Relaxed structures from a DFT study of Al in place of Hf at the 180° domain wall on (100) in polar orthorhombic (Pca21) HfO2

They can include metastable forms and reference structures, such as a clean host or a free molecule. Learned potentials proposed many of the starting structures, and made any amorphous part.

The defect with the wall at one place (AlHf63O128, charge -1), relaxed in r2SCAN+rVV10:
192
Lattice="5.0433 5.0175 0 -5.0433 5.0175 0 -0.0796 -0.0986 41.7542" pbc="T T T"
Hf -4.947 4.93 0.163
Hf 0.097 4.93 0.163
O -2.801 5.776 0.609
O 2.242 5.776 0.609
O -1.248 3.403 1.254
O -1.248 8.42 1.254
O 1.271 3.593 1.361
O 1.271 8.611 1.361
O -0.484 0.786 1.938
O -0.484 5.803 1.938
Hf -2.416 4.883 2.436
Hf 2.627 4.883 2.436
Hf 0.056 2.562 2.777
Hf 0.056 7.579 2.777
O -3.098 6.619 3.238
O 1.946 6.619 3.238
O -1.184 3.937 3.849
O 3.859 3.937 3.849
O -3.712 3.918 3.978
O 1.331 3.918 3.978
O -0.611 1.578 4.521
O -0.61 6.595 4.521
Hf -2.457 2.554 5.045
Hf -2.457 7.571 5.045
Hf 0.065 4.881 5.394
Hf 0.066 9.899 5.393
O -3.137 5.859 5.88
O 1.906 5.859 5.88
O -1.2 3.506 6.442
O -1.2 8.524 6.441
O 1.321 3.514 6.596
O 1.321 8.532 6.597
O -0.625 0.842 7.133
O -0.625 5.859 7.133
Hf -2.464 4.88 7.668
Hf 2.58 4.88 7.668
Hf 0.054 2.549 8.011
Hf 0.054 7.567 8.011
O -3.152 6.588 8.501
O 1.892 6.588 8.501
O -1.209 3.921 9.053
O 3.835 3.921 9.051
O -3.731 3.915 9.214
O 1.313 3.916 9.213
O -0.637 1.567 9.746
O -0.636 6.584 9.745
Hf -2.475 2.548 10.29
Hf -2.474 7.566 10.289
Hf 0.046 4.88 10.631
Hf 0.047 9.898 10.633
O -3.16 5.856 11.12
O 1.879 5.858 11.118
O -1.216 3.506 11.668
O -1.215 8.523 11.661
O 1.304 3.511 11.83
O 1.305 8.53 11.833
O -0.646 0.845 12.359
O -0.648 5.858 12.36
Hf -2.481 4.875 12.912
Hf 2.562 4.876 12.911
Hf 0.038 2.547 13.253
Hf 0.043 7.554 13.255
O -3.178 6.579 13.737
O 1.88 6.585 13.736
O -1.223 3.916 14.287
O 3.824 3.913 14.265
O 1.297 3.915 14.45
O -3.742 3.904 14.454
O -0.656 1.562 14.977
O -0.654 6.57 14.976
Hf -2.483 2.548 15.54
Hf 2.554 2.546 15.531
Hf 0.029 4.873 15.891
Hf 0.042 9.899 15.862
O -3.163 5.846 16.358
O 1.852 5.864 16.355
O -1.23 3.504 16.915
O -1.219 8.536 16.85
O 1.292 3.494 17.065
O 1.297 8.536 17.083
O -0.657 0.84 17.584
O -0.655 5.86 17.621
Hf 2.553 4.869 18.137
Hf -2.494 4.872 18.165
Hf 0.043 2.489 18.528
Hf 0.038 7.582 18.499
O -3.151 6.601 18.954
O 1.928 6.63 18.986
O 3.739 3.806 19.4
O -1.246 3.859 19.543
O -3.823 4.004 19.741
O 1.271 3.968 19.66
O -0.572 6.58 20.243
O -0.52 1.46 20.269
Hf -2.49 2.545 20.747
Hf 2.611 2.608 20.709
Hf 0.041 4.861 21.109
Al -4.599 5.121 21.105
O -2.941 5.811 21.503
O 1.912 5.846 21.638
O -1.222 3.505 22.15
O 1.269 3.438 22.221
O -1.262 8.468 22.179
O 1.314 8.512 22.228
O -0.245 0.649 22.763
O -0.482 5.815 22.934
Hf 2.667 4.829 23.259
Hf -2.452 4.901 23.32
Hf 0.015 2.463 23.634
Hf 0.039 7.662 23.569
O -2.793 6.724 24.061
O 2.887 6.68 24.1
O 3.797 3.767 24.834
O -1.243 3.899 24.821
O -3.771 4.085 24.783
O 1.286 4.115 24.75
O 0.518 6.693 25.395
O 0.291 1.712 25.561
Hf -2.575 2.574 25.878
Hf 2.341 2.576 25.898
Hf -0.037 4.929 26.198
Hf -0.088 9.89 26.26
O 3.035 5.822 26.741
O -1.963 5.871 26.687
O 1.171 3.522 27.342
O 1.185 8.521 27.342
O -1.337 3.542 27.456
O -1.345 8.553 27.476
O 0.59 0.837 28.034
O 0.567 5.866 28.024
Hf -2.601 4.895 28.484
Hf 2.425 4.899 28.508
Hf -0.092 2.571 28.842
Hf -0.082 7.592 28.844
O -1.938 6.607 29.369
O 3.11 6.61 29.374
O -3.863 3.944 29.932
O 1.168 3.934 29.932
O -1.349 3.938 30.078
O 3.693 3.936 30.087
O 0.582 1.594 30.636
O 0.591 6.609 30.634
Hf -2.613 2.567 31.118
Hf 2.427 2.56 31.116
Hf -0.09 4.895 31.463
Hf -0.09 9.912 31.462
O -1.934 5.873 31.997
O 3.109 5.875 31.998
O 1.167 3.525 32.54
O 1.167 8.542 32.541
O -1.356 3.523 32.695
O -1.356 8.539 32.696
O 0.585 0.853 33.249
O 0.583 5.87 33.249
Hf -2.62 4.894 33.739
Hf 2.424 4.894 33.737
Hf -0.1 2.564 34.082
Hf -0.101 7.582 34.083
O -1.942 6.602 34.614
O 3.101 6.602 34.614
O -3.885 3.93 35.154
O 1.158 3.93 35.154
O -1.364 3.937 35.306
O 3.679 3.937 35.307
O 0.571 1.585 35.869
O 0.572 6.603 35.87
Hf -2.631 2.562 36.356
Hf 2.413 2.563 36.356
Hf -0.108 4.89 36.705
Hf -0.108 9.907 36.705
O -1.955 5.865 37.227
O 3.088 5.865 37.227
O 1.147 3.525 37.771
O 1.147 8.542 37.771
O -1.38 3.507 37.899
O -1.38 8.525 37.899
O 0.532 0.825 38.51
O 0.532 5.842 38.51
Hf -2.621 4.882 38.972
Hf 2.422 4.882 38.972
Hf -0.149 2.56 39.313
Hf -0.149 7.578 39.313
O -2.082 6.658 39.81
O 2.961 6.658 39.81
O 1.208 3.85 40.388
O -3.835 3.85 40.388
O -1.317 4.041 40.495
O 3.727 4.041 40.495
O 0.236 1.667 41.139
O 0.236 6.685 41.14
Hf -2.661 2.513 41.586
Hf 2.382 2.513 41.586

The defect with the wall at one place (AlHf63O128, charge -1), relaxed in r2SCAN+rVV10:
192
Lattice="5.0433 5.0175 0 -5.0433 5.0175 0 -0.0796 -0.0986 41.7542" pbc="T T T"
Hf -4.946 4.924 0.162
Hf 0.097 4.924 0.162
O -2.801 5.77 0.607
O 2.243 5.77 0.607
O -1.247 3.397 1.251
O -1.247 8.414 1.251
O 1.272 3.587 1.359
O 1.272 8.604 1.359
O -0.482 0.779 1.936
O -0.482 5.797 1.936
Hf -2.414 4.876 2.435
Hf 2.629 4.876 2.435
Hf 0.058 2.555 2.776
Hf 0.058 7.572 2.776
O -3.095 6.612 3.236
O 1.948 6.612 3.236
O -1.182 3.93 3.847
O 3.862 3.93 3.846
O -3.709 3.911 3.976
O 1.334 3.911 3.976
O -0.607 1.571 4.518
O -0.607 6.588 4.518
Hf -2.454 2.547 5.044
Hf -2.454 7.564 5.044
Hf 0.069 4.874 5.393
Hf 0.069 9.892 5.392
O -3.133 5.852 5.878
O 1.909 5.852 5.878
O -1.196 3.499 6.439
O -1.196 8.517 6.439
O 1.325 3.507 6.594
O 1.325 8.525 6.595
O -0.621 0.835 7.13
O -0.621 5.852 7.131
Hf -2.459 4.872 7.667
Hf 2.584 4.872 7.667
Hf 0.06 2.541 8.011
Hf 0.06 7.559 8.01
O -3.147 6.58 8.499
O 1.897 6.581 8.499
O 3.841 3.913 9.048
O -1.203 3.913 9.05
O -3.725 3.907 9.213
O 1.319 3.907 9.211
O -0.632 1.559 9.743
O -0.631 6.575 9.742
Hf -2.468 2.54 10.29
Hf -2.467 7.558 10.289
Hf 0.053 4.872 10.629
Hf 0.054 9.891 10.633
O -3.153 5.849 11.119
O 1.885 5.85 11.117
O -1.208 3.498 11.665
O -1.207 8.516 11.657
O 1.312 3.504 11.83
O 1.312 8.523 11.833
O -0.64 0.84 12.356
O -0.642 5.85 12.357
Hf -2.472 4.866 12.912
Hf 2.57 4.868 12.911
Hf 0.047 2.539 13.252
Hf 0.052 7.543 13.255
O -3.174 6.567 13.739
O 1.888 6.576 13.736
O -1.214 3.907 14.285
O 3.835 3.904 14.256
O -3.731 3.894 14.456
O 1.306 3.904 14.454
O -0.651 1.554 14.974
O -0.649 6.556 14.972
Hf -2.471 2.541 15.543
Hf -2.479 7.555 15.533
Hf 0.036 4.86 15.896
Hf 0.055 9.895 15.855
O -3.157 5.845 16.368
O 1.857 5.861 16.357
O -1.204 8.533 16.83
O -1.221 3.495 16.916
O 1.303 3.489 17.08
O 1.309 8.536 17.087
O -0.649 0.833 17.578
O -0.652 5.857 17.616
Hf 2.566 4.866 18.135
Hf -2.485 4.866 18.178
Hf 0.058 7.574 18.484
Hf 0.063 2.456 18.551
O -3.139 6.587 18.979
O 1.928 6.621 18.989
O 3.749 3.778 19.358
O -1.218 3.86 19.537
O 1.3 3.937 19.692
O -3.815 3.985 19.772
O -0.602 6.547 20.223
O -0.556 1.424 20.27
Hf -2.462 2.566 20.745
Hf -2.383 7.623 20.729
Hf 0.089 4.881 21.088
Al -4.717 5.048 21.206
O -3.076 5.892 21.59
O 1.891 5.895 21.608
O -1.146 3.511 22.144
O -1.094 8.612 22.052
O 1.397 3.528 22.286
O -3.667 3.585 22.273
O -0.461 0.829 22.832
O -0.569 5.883 22.872
Hf -2.406 4.913 23.327
Hf 2.706 4.907 23.27
Hf 0.14 7.621 23.616
Hf 0.139 2.566 23.66
O 2.035 6.654 24.143
O -3.043 6.644 24.186
O 3.909 3.915 24.731
O -1.139 3.922 24.752
O 1.391 3.98 24.848
O -3.666 3.969 24.86
O -0.451 1.637 25.52
O -0.433 6.67 25.518
Hf -2.405 2.555 25.907
Hf -2.395 7.584 25.915
Hf 0.153 4.885 26.234
Hf -4.893 4.878 26.251
O -2.764 5.741 26.672
O 2.275 5.737 26.668
O 1.281 3.317 27.407
O -1.243 3.652 27.412
O 1.279 8.336 27.411
O -1.242 8.677 27.413
O 0.289 0.715 28.153
O 0.288 5.729 28.153
Hf -2.643 4.872 28.521
Hf 2.391 4.876 28.523
Hf -0.085 2.557 28.85
Hf -0.084 7.571 28.854
O -2.04 6.647 29.308
O 3 6.648 29.308
O -3.866 3.957 29.965
O 1.176 3.957 29.966
O -1.347 3.913 30.079
O 3.695 3.913 30.078
O 0.546 1.615 30.658
O 0.546 6.632 30.658
Hf -2.626 2.562 31.119
Hf 2.416 2.562 31.119
Hf -0.098 4.887 31.465
Hf -0.098 9.905 31.463
O -1.958 5.858 31.975
O 3.085 5.858 31.974
O 1.162 3.516 32.551
O 1.162 8.533 32.55
O -1.361 3.518 32.694
O -1.361 8.536 32.693
O 0.569 0.842 33.252
O 0.569 5.86 33.252
Hf -2.627 4.888 33.737
Hf 2.417 4.888 33.737
Hf -0.104 2.56 34.083
Hf -0.105 7.578 34.083
O -1.952 6.6 34.605
O 3.092 6.6 34.605
O -3.888 3.927 35.156
O 1.155 3.927 35.156
O -1.368 3.932 35.304
O 3.676 3.932 35.304
O 0.566 1.582 35.868
O 0.565 6.6 35.868
Hf -2.634 2.557 36.355
Hf 2.41 2.557 36.355
Hf -0.11 4.884 36.704
Hf -0.11 9.902 36.704
O -1.959 5.859 37.223
O 3.084 5.859 37.223
O 1.146 3.518 37.77
O 1.146 8.536 37.77
O -1.382 3.501 37.897
O -1.382 8.519 37.897
O 0.53 0.819 38.508
O 0.53 5.836 38.508
Hf -2.622 4.875 38.971
Hf 2.421 4.875 38.971
Hf -0.15 2.555 39.312
Hf -0.149 7.572 39.312
O -2.083 6.653 39.807
O 2.96 6.653 39.807
O -3.835 3.844 40.386
O 1.208 3.844 40.386
O -1.316 4.035 40.492
O 3.727 4.035 40.492
O 0.235 1.661 41.137
O 0.235 6.678 41.137
Hf -2.661 2.507 41.585
Hf 2.383 2.507 41.585
